Relaxed structures from a DFT study of the aqueous cleavage of the B-O bond of B(OH)2-OSi(OH)3 (a cluster model of borosilicate glass) by acid hydrolysis with H3O⁺; 3 further explicit waters

They can include metastable forms and fragments. Learned potentials proposed many of the starting structures.

The reactants' complex (1 B, 14 H, 10 O and 1 Si atoms, charge +1, singlet), relaxed in B3LYP-D4 in a continuum of water:
26
pbc="F F F"
O -0.872 2.24 0.349
Si 0.697 1.89 0.714
O 0.9 1.319 2.218
O 1.535 3.275 0.55
O 1.076 0.807 -0.432
B 1.584 -0.407 -0.789
O 1.477 -0.747 -2.115
O 2.155 -1.213 0.165
O -1.893 -1.691 0.678
O -2.27 0.324 -0.817
O -1.083 -0.087 -3.038
O 0.307 -1.317 2.271
H -1.362 2.879 0.889
H 0.656 0.373 2.388
H 2.433 3.338 0.911
H 1.834 -1.617 -2.351
H 2.516 -2.049 -0.167
H -0.164 -0.366 -2.825
H -2.665 -1.888 1.231
H -1.136 -1.569 1.305
H -1.794 1.098 -0.389
H -2.123 -0.498 -0.199
H -1.807 0.138 -1.722
H -1.467 -0.818 -3.549
H 0.418 -1.874 3.058
H 1.046 -1.543 1.667

The products' complex (1 B, 14 H, 10 O and 1 Si atoms, charge +1, singlet), relaxed in B3LYP-D4 in a continuum of water:
26
pbc="F F F"
O 0.386 -1.557 -1.16
Si 1.556 -1.433 -0.006
O 2.863 -0.589 -0.45
O 2.143 -2.897 0.404
O 0.797 -0.633 1.216
B -2.62 -0.938 0.578
O -3.902 -0.647 0.948
O -2.171 -0.679 -0.69
O -1.566 2.07 -0.702
O 0.489 1.957 0.77
O 2.644 2.16 -0.69
O -1.754 -1.48 1.506
H 0.534 -2.092 -1.955
H 2.814 0.388 -0.573
H 1.527 -3.625 0.571
H -4.441 -0.287 0.227
H -1.261 -1.015 -0.878
H -0.348 2.029 0.148
H -1.373 2.41 -1.59
H -1.848 1.136 -0.83
H 1.307 2.16 0.209
H 0.58 0.985 1.024
H 2.519 2.492 -1.595
H 3.384 2.673 -0.323
H -0.109 -0.955 1.46
H -2.148 -1.632 2.379

An intermediate (1 B, 14 H, 10 O and 1 Si atoms, charge +1, singlet), relaxed in B3LYP-D4 in a continuum of water:
26
pbc="F F F"
O 3.255 -0.961 0.73
Si 1.736 -0.669 0.204
O 1.715 0.185 -1.204
O 1.093 -2.137 -0.158
O 0.917 0.186 1.275
B -0.34 0.57 1.832
O -0.373 0.755 3.238
O -1.433 -0.274 1.388
O -2.064 -0.193 -1.067
O -0.962 -2.304 -1.978
O -0.433 1.818 -1.452
O -0.576 2.063 1.182
H 3.76 -0.24 1.137
H 2.204 -0.149 -1.972
H 1.092 -2.84 0.509
H 0.415 1.213 3.563
H -2.203 -0.213 1.973
H -1.529 0.601 -1.378
H -0.558 2.082 0.177
H -1.645 -1.034 -1.498
H -0.168 -2.344 -1.393
H -0.618 -2.22 -2.881
H 0.429 1.343 -1.546
H -0.445 2.543 -2.095
H -1.857 -0.251 -0.051
H -1.414 2.469 1.465

An intermediate (1 B, 14 H, 10 O and 1 Si atoms, charge +1, singlet), relaxed in B3LYP-D4 in a continuum of water:
26
pbc="F F F"
O -1.019 2.482 0.131
Si -0.82 1.677 -1.26
O -2.235 1.489 -2.035
O 0.156 2.408 -2.336
O -0.195 0.151 -0.924
B 1.251 -0.173 -0.471
O 1.737 -1.337 -1.114
O 1.95 1.061 -0.607
O -1.657 -1.797 -0.741
O -0.263 -2.75 1.398
O 0.159 1.459 2.372
O 1.153 -0.556 1.013
H -0.595 2.159 0.964
H -3.054 1.406 -1.524
H 1.101 2.312 -2.12
H 1.841 -1.202 -2.067
H 2.907 0.955 -0.519
H -1.246 -2.298 0.008
H -0.869 -0.723 -0.887
H -1.599 -2.374 -1.52
H -0.73 -2.811 2.248
H 0.243 -3.575 1.319
H 0.821 2.03 2.796
H -0.471 1.225 3.074
H 0.794 0.183 1.596
H 0.639 -1.401 1.205
